Relaxed structures: amorphous Ge5Te61Se34

A learned potential made each cell by melting and quenching, and DFT then relaxed it at 0 K.

A cell of the glass, with its volume free (5 Ge, 34 Se and 61 Te atoms), relaxed in r2SCAN+rVV10:
100
Lattice="15.0682 0 0 0 15.0682 0 0 0 15.0682" pbc="T T T"
Se 2.448 7.936 0.356
Te 13.688 2.97 0.619
Te 10.166 5.861 0.722
Te 2.353 1.661 0.937
Se 7.275 11.893 0.865
Se 7.069 3.223 1.299
Te 6.104 14.59 1.273
Se 10.846 10.811 1.605
Se 8.962 1.864 1.829
Se 0.453 4.281 1.83
Te 5.212 10.19 2.115
Te 11.006 13.341 2.093
Te 7.627 5.554 2.213
Te 14.427 6.606 2.245
Te 3.039 12.435 2.247
Te 0.026 14.436 2.381
Te 4.494 1.52 2.518
Se 7.478 8.651 2.504
Ge 8.592 10.775 2.457
Te 3.606 7.82 2.756
Se 14.113 12.137 2.8
Te 12.472 1.815 2.862
Te 10.412 3.716 3.192
Te 1.185 10.596 3.29
Te 7.559 15.005 3.601
Te 10.17 7.747 4.209
Se 3.569 13.626 4.449
Te 1.264 6.402 4.526
Te 1.649 2.475 4.634
Se 8.776 11.564 4.666
Te 6.165 12.636 4.659
Te 12.198 5.912 4.801
Te 11.666 10.043 5.103
Se 11.282 15.015 5.109
Te 14.177 8.758 5.154
Se 5.15 7.523 5.32
Te 5.427 4.936 5.714
Te 15.025 4.286 5.915
Te 8.196 5.377 6.093
Se 6.103 2.019 6.288
Te 8.672 2.48 6.444
Se 13.12 0.217 6.553
Te 9.108 14.528 6.632
Te 2.481 1.121 6.894
Te 1.151 12.595 6.913
Te 13.488 12.786 7.089
Te 3.512 8.058 7.236
Te 4.402 10.639 7.348
Te 6.225 13.479 7.302
Se 11.555 3.021 7.52
Te 11.106 5.477 7.456
Te 10.902 9.369 7.756
Te 7.173 10.306 8.046
Te 14.73 6.918 8.319
Se 3.157 3.001 8.485
Te 13.733 9.598 8.489
Ge 5.431 2.308 8.578
Te 7.281 7.633 8.634
Se 14.971 0.668 9.034
Te 10.431 0.492 9.346
Te 1.951 13.115 9.532
Te 14.615 3.112 9.695
Se 5.656 0.29 9.853
Se 6.698 3.736 10.031
Te 2.491 10.485 10.282
Se 9.194 13.601 10.463
Se 9.574 5.976 10.639
Te 11.102 11.855 10.562
Se 3.651 5.407 10.744
Se 11.172 7.724 10.796
Te 6.39 11.822 10.883
Te 13.736 14.261 10.882
Te 14.656 6.276 10.97
Se 13.43 9.856 10.959
Te 5.838 7.87 11.087
Ge 6.436 1.852 11.509
Se 11.935 0.826 11.556
Te 10.976 4.053 11.61
Te 2.093 7.218 11.745
Se 0.872 2.145 11.751
Se 7.268 9.729 12.069
Te 0.983 10.49 12.622
Se 8.341 1.117 12.681
Ge 3.757 4.216 12.828
Ge 10.865 8.639 13.034
Se 5.964 13.324 12.951
Se 4.626 2.006 13.07
Te 10.325 11.222 13.132
Te 3.441 13.525 13.392
Te 1.225 3.888 13.523
Te 9.283 3.362 13.639
Te 13.279 12.759 13.936
Se 9.065 7.678 14.19
Te 4.656 7.771 14.175
Se 2.988 11.113 14.197
Se 12.887 8.643 14.282
Se 5.138 5.291 14.434
Te 13.004 6.081 14.613
Te 0.347 14.418 14.638
Te 11.215 14.471 14.611

A cell of the glass, with its volume free (5 Ge, 34 Se and 61 Te atoms), relaxed in r2SCAN+rVV10:
100
Lattice="15.0358 0 0 0 15.0358 0 0 0 15.0358" pbc="T T T"
Te 13.765 9.977 0.025
Te 8.796 4.848 0.218
Te 5.128 2.88 0.428
Te 5.723 14.133 0.442
Te 0.576 7.787 0.466
Te 0.136 3.03 0.681
Te 7.578 10.245 0.753
Se 11.927 1.011 1.197
Te 7.391 1.316 1.247
Te 3.133 5.881 1.264
Te 11.721 5.279 1.713
Te 11.589 9.901 1.691
Te 10.085 14.228 1.893
Te 14.504 5.148 2.345
Se 6.419 8.613 2.36
Te 7.528 12.477 2.369
Te 0.977 11.42 2.828
Se 2.568 9.525 3.004
Te 4.494 13.49 2.99
Te 2.291 0.08 3.112
Te 8.353 7.047 3.186
Te 11.915 12.242 3.175
Te 9.724 2.49 3.707
Te 1.882 3.721 3.789
Te 13.545 15.016 3.874
Se 13.532 8.365 4.045
Te 4.108 1.963 4.286
Te 10.722 5.073 4.278
Se 4.879 6.178 4.319
Se 13.153 2.381 4.839
Te 4.495 10.338 4.824
Te 14.249 10.673 4.878
Te 9.165 10.695 5.038
Te 6.272 4.187 5.08
Te 2.596 5.843 5.438
Te 8.917 8.039 5.738
Se 8.412 2.018 5.814
Te 7.45 14.247 5.79
Se 14.681 14.058 5.962
Te 13.902 6.851 6.147
Se 2.935 11.898 6.056
Te 0.139 2.867 6.333
Se 9.964 13.61 6.397
Te 6.944 11.52 6.561
Te 3.375 0.711 7.059
Te 10.993 0.824 7.109
Se 7.153 5.387 7.38
Te 6.016 7.591 7.378
Se 10.853 4.191 7.491
Se 12.352 8.251 7.562
Te 12.784 13.573 7.659
Te 3.199 3.35 8.018
Ge 2.48 10.986 8.228
Se 1.135 8.955 8.381
Se 13.973 2.494 8.645
Se 3.859 6.978 8.718
Te 13.099 4.877 8.834
Se 0.957 12.706 8.83
Te 13.876 9.982 8.887
Se 9.044 9.475 8.966
Se 4.526 10.674 9.332
Te 9.304 3.406 9.4
Se 10.08 0.931 9.517
Te 6.053 1.427 9.676
Te 2.41 14.713 9.657
Te 9.919 7.249 9.882
Te 0.78 5.814 10.247
Se 10.856 12.769 10.319
Te 3.571 2.492 10.653
Te 6.629 13.543 10.659
Se 7.707 6.337 10.758
Te 4.201 8.402 10.844
Ge 9.527 10.845 10.877
Se 14.878 0.414 11.183
Se 0.8 3.616 11.528
Te 13.958 7.53 11.671
Te 11.335 4.441 11.795
Te 7.467 2.341 11.9
Se 14.414 11.593 11.939
Se 7.561 11.475 12.087
Se 12.63 0.676 12.185
Ge 12.093 11.995 12.234
Te 4.411 5.656 12.251
Se 11.159 9.77 12.282
Se 2.753 13.282 12.45
Ge 0.413 13.648 12.627
Te 7.481 7.994 12.696
Te 8.054 14.745 12.699
Te 13.332 5.62 13.499
Se 1.874 8.715 13.462
Se 10.17 3.2 13.688
Te 2.055 4.404 13.966
Te 9.662 7.235 14.223
Se 11.27 12.89 14.263
Se 3.969 0.9 14.396
Te 4.057 9.757 14.35
Ge 12.709 14.799 14.363
Te 5.247 6.732 14.663
Te 3.012 12.325 14.863
Se 14.958 14.223 14.882

A cell of the glass, with its volume free (5 Ge, 34 Se and 61 Te atoms), relaxed in r2SCAN+rVV10:
100
Lattice="15.1471 0 0 0 15.1471 0 0 0 15.1471" pbc="T T T"
Te 10.61 12.769 0.099
Se 8.53 11.331 0.164
Te 4.385 11.468 0.247
Te 4.849 0.851 0.297
Te 15.097 3.611 0.272
Se 13.984 10.157 0.273
Se 12.425 1.075 0.431
Se 5.809 9.219 0.381
Te 7.906 6.252 0.461
Te 9.657 9.024 0.483
Te 8.862 2.099 0.64
Te 2.805 14.171 0.608
Te 2.149 5.134 0.996
Se 13.018 8.502 1.63
Te 7.621 15.024 1.828
Te 14.299 0.526 2.175
Se 13.618 5.431 2.415
Se 10.177 3.353 2.572
Ge 5.199 8.83 2.628
Se 11.035 9.472 2.581
Te 0.693 6.754 2.697
Se 3.897 6.898 2.789
Te 12.939 13.373 3.009
Te 4.505 1.666 3.155
Te 15.016 11.613 3.29
Se 9.708 14.531 3.288
Te 3.924 13.966 3.443
Se 2.138 2.461 3.526
Te 3.494 10.666 3.548
Te 8.622 5.103 3.627
Te 14.232 3.517 4.137
Se 6.97 8.177 4.094
Se 6.944 12.068 4.146
Te 8.585 10.199 4.523
Te 1.331 15.117 4.69
Te 5.187 4.835 4.75
Se 8.687 0.216 5.263
Te 12.347 10.723 5.71
Te 13.632 8.289 5.83
Te 0.686 12.485 5.787
Te 3.017 6.207 5.896
Se 4.084 10.041 5.992
Te 10.586 1.764 6.142
Se 8.742 4.289 6.129
Ge 5.593 11.891 6.126
Se 4.59 13.999 6.192
Te 5.5 2.703 6.431
Te 14.707 5.169 6.38
Te 14.758 1.407 6.505
Te 12.153 14.497 6.559
Te 9.76 12.886 6.774
Te 10.464 5.755 7.396
Te 12.534 3.991 7.767
Te 0.395 9.017 7.766
Te 6.706 8.869 7.889
Se 11.052 10.962 7.948
Se 6.908 11.449 8.071
Te 1.841 1.536 8.228
Te 2.777 4.833 8.3
Se 1.78 14.123 8.739
Te 5.515 4.232 8.843
Te 5.037 0.042 9.015
Te 7.788 0.279 9.038
Te 15.118 6.788 9.317
Te 11.924 0.016 9.407
Te 8.481 2.896 9.473
Se 3.119 10.729 9.464
Te 13.466 12.886 9.725
Te 8.714 8.368 9.755
Se 12.626 7.321 9.893
Te 4.348 8.463 10.038
Te 14.824 3 10.432
Se 0.461 13.871 10.706
Te 9.011 12.323 11.219
Te 6.138 6.109 11.354
Te 4.315 1.048 11.537
Se 3.427 11.708 11.582
Se 12.729 3.711 11.847
Se 14.994 10.382 11.758
Te 1.777 4.039 11.897
Ge 12.496 6.063 11.907
Te 7.882 9.927 11.871
Se 2.589 7.894 11.958
Se 11.472 0.237 12.213
Te 7.589 3.16 12.228
Se 11.411 9.694 12.443
Se 10.231 6.352 12.553
Te 11.584 12.345 12.587
Ge 2.046 10.1 12.669
Te 5.73 14.367 12.92
Te 8.278 0.625 13.028
Ge 13.589 9.211 13.25
Te 13.757 0.46 13.432
Se 14.052 6.89 13.499
Te 4.482 5.912 13.565
Se 14.393 13.281 13.85
Se 1.741 2.447 13.894
Te 10.349 5.173 14.92
Te 6.105 4.092 15.001
Se 2.052 10.444 15.044

A cell of the glass, with its volume free (5 Ge, 34 Se and 61 Te atoms), relaxed in r2SCAN+rVV10:
100
Lattice="14.9514 0 0 0 14.9514 0 0 0 14.9514" pbc="T T T"
Te 5.431 3.741 0.024
Se 2.86 4.048 0.069
Te 2.21 8.518 0.204
Se 10.01 10.416 0.226
Te 3.774 14.414 0.156
Se 6.088 9.603 0.409
Te 14.461 13.11 0.41
Se 2.23 12.402 0.838
Ge 9.907 12.713 0.907
Te 9.247 3.89 1.033
Te 13.321 10.362 0.992
Te 13.02 1.494 1.226
Te 9.595 6.708 1.302
Te 7.218 0.586 1.402
Se 0.119 5.35 1.733
Te 12.44 7.476 2.017
Te 0.738 9.684 2.277
Te 2.597 5.275 2.445
Se 5.663 4.33 2.543
Se 5.577 12.049 2.494
Se 14.792 14.451 2.574
Te 2.741 0.968 2.89
Te 13.966 3.408 2.997
Ge 7.221 13.594 3.15
Se 9.47 12.688 3.256
Se 8.906 6.436 3.723
Te 5.302 2.061 3.76
Te 6.354 7.752 3.898
Se 3.833 8.91 3.889
Se 10.383 2.099 4.013
Te 11.907 9.324 4.004
Te 3.656 13.058 4.16
Te 11.628 0.064 4.921
Te 0.95 6.927 4.859
Te 0.955 1.346 5.081
Te 11.979 5.489 5.079
Te 7.792 9.786 5.351
Se 6.589 14.194 5.394
Te 8.494 2.824 5.645
Te 4.119 10.622 5.79
Te 5.79 5.854 6.024
Se 11.562 7.772 6.087
Te 14.482 4.914 6.214
Te 13.867 12.503 6.22
Te 1.613 13.918 6.339
Te 11.163 11.209 6.522
Se 2.666 4.529 6.629
Te 8.896 13.878 6.576
Se 12.621 1.26 6.895
Te 8.407 5.923 6.932
Te 1.63 10.152 6.987
Te 2.29 7.388 7.256
Te 7.817 8.607 7.817
Se 4.685 13.069 7.768
Te 9.081 1.219 8.064
Se 6.008 3.314 8.3
Se 4.328 1.622 8.428
Te 13.415 14.073 8.443
Ge 2.658 3.345 8.626
Te 6.691 11.967 8.915
Se 0.599 2.182 8.958
Te 11.222 10.078 9.049
Te 11.495 6.548 9.191
Te 11.888 3.788 9.271
Se 13.667 9.514 9.338
Te 2.829 13.897 9.632
Te 4.23 10.184 10.031
Te 14.689 11.768 10.118
Te 9.813 14.001 10.09
Se 0.101 5.926 10.191
Te 5.602 7.731 10.214
Ge 14.31 3.668 10.378
Ge 5.481 4.015 10.537
Se 3.214 4.753 10.488
Te 6.898 14.038 10.888
Te 9.202 3.23 11.127
Te 2.048 8.841 11.225
Se 7.213 5.378 11.276
Se 10.189 7.06 11.326
Se 4.319 13.465 11.65
Te 7.881 9.503 11.784
Te 13.69 0.146 11.96
Se 13.133 12.308 12.049
Te 10.616 0.851 12.088
Se 5.099 2.27 12.124
Se 1.312 14.263 12.094
Se 14.331 2.796 12.563
Te 7.528 1.57 12.728
Te 0.329 6.495 12.682
Te 9.879 11.196 12.734
Te 4.286 7.225 12.809
Se 11.689 8.116 12.821
Te 5.599 10.641 13.055
Se 12.904 6.204 13.541
Te 2.097 10.764 13.48
Te 2.012 1.184 13.787
Te 11.408 3.18 14.447
Se 8.044 13.642 14.723
Te 6.275 7.066 14.825
Se 11.783 13.804 14.91

A cell of the glass, with its volume free (5 Ge, 34 Se and 61 Te atoms), relaxed in r2SCAN+rVV10:
100
Lattice="14.9413 0 0 0 14.9413 0 0 0 14.9413" pbc="T T T"
Te 1.991 8.448 0.052
Se 9.185 6.996 0.181
Te 10.669 9.233 0.297
Te 11.918 3.129 0.37
Se 9.304 0.916 0.524
Te 2.663 10.951 1.279
Se 4.43 5.852 1.668
Te 12.29 7.251 1.93
Te 14.622 0.323 2.037
Te 11.217 12.221 1.957
Se 3.248 2.192 2.207
Te 13.9 3.036 2.226
Te 5.407 3.591 2.394
Te 13.991 9.752 2.582
Ge 9.075 0.101 2.736
Se 8.825 12.668 2.727
Te 4.54 13.444 2.73
Te 4.443 9.218 2.942
Te 0.684 12.17 3.046
Se 8.562 9.329 3.2
Te 1.567 6.238 3.274
Se 10.605 4.276 3.406
Se 7.134 1.066 3.643
Se 5.623 11.389 3.809
Te 8.455 5.682 4.022
Se 10.942 0.489 4.142
Te 10.363 7.89 4.316
Te 0.911 0.725 4.547
Te 12.163 10.54 4.551
Se 14.355 6.262 4.695
Te 6.735 8.33 4.799
Te 2.242 8.74 4.859
Ge 10.205 2.567 4.979
Te 13.968 13.598 5.041
Se 4.132 14.584 5.005
Te 5.001 5.219 5.492
Se 7.902 2.601 5.625
Se 2.973 3.7 5.829
Te 6.489 14.096 5.967
Te 2.448 11.457 6.23
Te 9.255 10.99 6.403
Te 14.62 8.158 6.633
Se 11.481 2.694 6.989
Te 14.301 4.382 7.127
Se 0.087 12.352 7.055
Se 4.473 7.116 7.215
Te 8.405 4.889 7.276
Te 11.213 5.23 7.339
Te 5.495 10.425 7.51
Se 1.885 0.521 7.587
Ge 3.203 2.515 7.894
Se 9.117 13.069 7.87
Te 11.614 13.656 8.027
Te 11.041 9.499 8.092
Se 5.731 12.903 8.147
Te 14.33 0.702 8.43
Te 0.901 6.338 8.397
Se 5.242 1.569 8.62
Te 2.912 9.965 8.741
Te 14.724 10.075 9.201
Se 14.029 2.985 9.421
Se 5.334 6.646 9.389
Te 7.293 8.359 9.612
Se 2.689 3.957 9.76
Te 8.216 3.679 9.928
Te 2.711 12.963 10.315
Te 10.442 10.479 10.544
Te 8.125 0.401 10.615
Te 13.252 6.327 10.608
Te 12.105 12.796 10.676
Te 4.444 0.433 10.998
Se 10.515 3.702 11.002
Se 3.41 8.542 11.112
Te 2.085 1.98 11.276
Te 6.197 11.888 11.401
Se 0.616 13.903 11.396
Se 8.459 6.996 11.45
Te 14.219 8.839 11.61
Te 11.205 1.259 11.79
Se 8.32 13.2 11.97
Te 2.015 10.031 12.577
Se 4.406 4.861 12.681
Te 2.131 5.973 12.696
Te 7.087 2.181 12.804
Te 11.536 6.663 12.768
Te 13.349 2.692 12.942
Ge 7.942 8.21 13.471
Se 8.777 10.4 13.667
Te 13.113 11.729 13.707
Te 4.911 11.831 13.818
Te 0.504 13.242 13.91
Te 3.78 14.415 13.937
Se 5.651 8.273 14.042
Te 13.822 6.896 14.416
Te 11.175 13.748 14.432
Se 7.572 4.806 14.467
Ge 5.549 5.925 14.473
Te 6.705 0.349 14.764
Te 0.9 4.332 14.763
Se 2.653 2.351 14.88

A cell of the glass, with its volume free (5 Ge, 34 Se and 61 Te atoms), relaxed in r2SCAN+rVV10:
100
Lattice="15.0385 0 0 0 15.0385 0 0 0 15.0385" pbc="T T T"
Te 12.93 10.762 0.253
Se 6.134 2.113 0.491
Ge 13.308 0.54 0.571
Se 0.634 0.462 0.728
Te 9.302 6.749 0.924
Se 7.646 8.75 1.125
Te 9.15 10.786 1.074
Se 2.329 9.291 1.171
Ge 0.722 13.213 1.321
Se 12.602 2.656 1.371
Te 4.082 7.44 1.834
Se 3.025 13.094 1.774
Se 9.092 3.405 2
Te 0.245 6.13 1.961
Se 12.413 13.786 2.017
Te 7.35 13.878 1.981
Se 0.909 3.71 2.204
Te 5.496 0.776 2.608
Te 11.772 8.109 2.676
Ge 3.159 10.886 2.685
Te 10.644 1.475 2.764
Se 3.219 3.661 2.826
Se 14.303 12.877 3.174
Se 5.418 10.784 3.298
Se 9.113 11.073 3.69
Se 13.9 9.234 3.802
Te 7.726 3.672 4.177
Te 12.058 4.983 4.189
Te 6.59 6.68 4.165
Te 9.802 8.64 4.535
Se 1.525 0.849 4.589
Te 14.948 7.034 4.65
Te 8.354 0.924 4.939
Te 1.695 11.003 4.869
Te 4.932 12.948 4.904
Ge 2.629 2.926 5.02
Te 11.146 12.997 5.047
Te 12.578 2.435 5.326
Te 2.314 8.438 5.476
Te 9.957 5.578 5.808
Te 4.757 5.797 5.97
Se 1.222 4.484 6.096
Te 4.799 2.613 6.485
Se 6.688 12.155 6.648
Te 6.468 9.656 6.725
Se 12.706 14.331 6.692
Te 10.043 1.797 7.046
Te 1.553 0.229 7.056
Te 10.221 11.477 7.224
Te 14.447 12.565 7.24
Te 4.319 14.915 7.243
Te 13.929 3.275 7.7
Te 11.307 7.077 7.943
Te 12.687 10.486 8.072
Se 7.953 4.284 8.189
Se 4.521 9.299 8.318
Te 14.704 6.844 8.369
Te 6.073 5.948 8.541
Te 7.661 1.735 8.816
Te 2.267 5.757 8.891
Se 0.578 9.292 8.887
Te 9.44 13.469 9.267
Se 2.456 12.165 9.365
Te 11.874 2.685 9.568
Te 1.72 2.687 10.026
Te 11.98 14.046 10.036
Te 10.911 5.339 10.113
Se 0.262 0.449 10.266
Se 5.522 9.798 10.414
Te 4.24 0.513 10.829
Se 2.875 7.301 10.922
Ge 4.261 11.769 10.913
Se 5.883 13.517 10.965
Te 0.849 13.146 11.126
Te 14.685 9.838 11.195
Te 13.379 6.156 11.322
Te 10.858 10.178 11.291
Te 8.472 0.423 11.593
Te 6.248 4.952 11.755
Se 8.339 7.903 12.173
Te 1.555 3.98 12.492
Te 0.951 7.688 12.545
Te 8.375 10.575 12.519
Te 12.021 12.517 12.477
Te 9.89 2.666 12.652
Te 14.211 2.655 13.114
Se 3.272 11.521 13.082
Se 3.245 0.407 13.171
Se 12.414 0.242 13.483
Se 7.875 3.872 13.528
Te 9.18 13.388 13.513
Te 5.91 6.982 13.554
Te 12.513 4.856 13.659
Te 10.586 7.798 13.689
Te 5.445 10.881 14.238
Te 3.915 2.597 14.313
Te 6.377 13.572 14.441
Se 0.079 11.852 14.497
Se 13.446 8.37 14.643
Se 3.743 5.964 14.854
